Relaxed structures: Hf6PtSe2

Films of Hf6PtSe2 with (10-10) faces were cut to different thicknesses. Each has the bulk's composition, and bare surfaces. Indices refer to the conventional cell of the ordered crystal (P-62m). The in-plane lattice was held at the bulk's, and all atoms relaxed.

Hf6PtSe2 (P-62m), relaxed in PBEsol:
{"group": "P-62m", "cell": {"a": 7.404, "c": 3.604}, "sites": [["Hf", "3f", 0, 0.7408, 0], ["Hf", "3g", 0, 0.4117, 0.5], ["Pt", "1b", 0, 0, 0.5], ["Se", "2c", "1/3", "2/3", 0]]}

The (10-10) surface of Hf6PtSe2 (P-62m), 6.4 Å film, relaxed in r2SCAN:
9
Lattice="7.457 0 0 0 3.635 0 0 0 18.2793" pbc="T T F"
Hf 5.341 0 6.742
Se 0.053 1.817 7.034
Hf 2.844 1.817 7.306
Hf 0.586 0 9.14
Pt 3.475 0 9.14
Hf 5.563 1.817 9.14
Hf 2.844 1.817 10.973
Se 0.053 1.817 11.246
Hf 5.341 0 11.538

The (10-10) surface of Hf6PtSe2 (P-62m), 6.4 Å film, relaxed in PBEsol:
9
Lattice="7.4041 0 0 0 3.6043 0 0 0 18.2793" pbc="T T F"
Hf 5.302 0 6.767
Se 0.044 1.802 7.052
Hf 2.792 1.802 7.338
Hf 0.601 0 9.14
Pt 3.49 0 9.14
Hf 5.546 1.802 9.14
Hf 2.792 1.802 10.941
Se 0.044 1.802 11.228
Hf 5.302 0 11.512

The (10-10) surface of Hf6PtSe2 (P-62m), 12.8 Å film, relaxed in r2SCAN:
18
Lattice="7.457 0 0 0 3.635 0 0 0 24.6923" pbc="T T F"
Hf 5.47 0 6.728
Se 0.137 1.817 7.088
Hf 2.933 1.817 7.223
Pt 3.546 0 8.987
Hf 5.582 1.817 9.155
Hf 0.591 0 9.3
Hf 2.709 1.817 10.765
Se 7.386 1.817 11.305
Hf 5.201 0 11.768
Hf 1.473 0 12.925
Se 3.658 1.817 13.388
Hf 6.438 1.817 13.927
Hf 4.319 0 15.392
Hf 1.853 1.817 15.537
Pt 7.274 0 15.705
Hf 6.662 1.817 17.469
Se 3.866 1.817 17.604
Hf 1.742 0 17.964

The (10-10) surface of Hf6PtSe2 (P-62m), 12.8 Å film, relaxed in PBEsol:
18
Lattice="7.4041 0 0 0 3.6043 0 0 0 24.6923" pbc="T T F"
Hf 5.419 0 6.772
Se 0.123 1.802 7.136
Hf 2.879 1.802 7.281
Pt 3.533 0 9.03
Hf 5.555 1.802 9.175
Hf 0.598 0 9.317
Hf 2.693 1.802 10.795
Se 7.345 1.802 11.307
Hf 5.174 0 11.762
Hf 1.472 0 12.93
Se 3.643 1.802 13.385
Hf 6.395 1.802 13.898
Hf 4.3 0 15.375
Hf 1.853 1.802 15.517
Pt 7.235 0 15.662
Hf 6.581 1.802 17.411
Se 3.825 1.802 17.556
Hf 1.717 0 17.921

The (10-10) surface of Hf6PtSe2 (P-62m), 19.2 Å film, relaxed in r2SCAN:
27
Lattice="7.457 0 0 0 3.635 0 0 0 31.1053" pbc="T T F"
Hf 5.497 0 6.7
Se 0.167 1.817 7.07
Hf 2.965 1.817 7.195
Pt 3.573 0 8.961
Hf 5.608 1.817 9.133
Hf 0.619 0 9.28
Hf 2.739 1.817 10.741
Se 7.414 1.817 11.285
Hf 5.205 0 11.742
Hf 1.511 0 12.892
Se 3.672 1.817 13.403
Hf 6.436 1.817 13.888
Hf 4.321 0 15.553
Pt 7.399 0 15.553
Hf 1.865 1.817 15.553
Hf 6.436 1.817 17.218
Se 3.672 1.817 17.702
Hf 1.511 0 18.214
Hf 5.205 0 19.363
Se 7.414 1.817 19.82
Hf 2.739 1.817 20.365
Hf 0.619 0 21.825
Hf 5.608 1.817 21.972
Pt 3.573 0 22.145
Hf 2.965 1.817 23.911
Se 0.167 1.817 24.035
Hf 5.497 0 24.405

The (10-10) surface of Hf6PtSe2 (P-62m), 19.2 Å film, relaxed in PBEsol:
27
Lattice="7.4041 0 0 0 3.6043 0 0 0 31.1053" pbc="T T F"
Hf 5.44 0 6.762
Se 0.149 1.802 7.138
Hf 2.907 1.802 7.271
Pt 3.556 0 9.025
Hf 5.577 1.802 9.174
Hf 0.622 0 9.316
Hf 2.719 1.802 10.791
Se 7.367 1.802 11.311
Hf 5.175 0 11.761
Hf 1.504 0 12.919
Se 3.656 1.802 13.419
Hf 6.394 1.802 13.888
Hf 4.303 0 15.553
Pt 7.351 0 15.553
Hf 1.868 1.802 15.553
Hf 6.394 1.802 17.217
Se 3.656 1.802 17.686
Hf 1.504 0 18.186
Hf 5.175 0 19.344
Se 7.367 1.802 19.794
Hf 2.719 1.802 20.315
Hf 0.622 0 21.789
Hf 5.577 1.802 21.932
Pt 3.556 0 22.08
Hf 2.907 1.802 23.834
Se 0.149 1.802 23.967
Hf 5.44 0 24.343
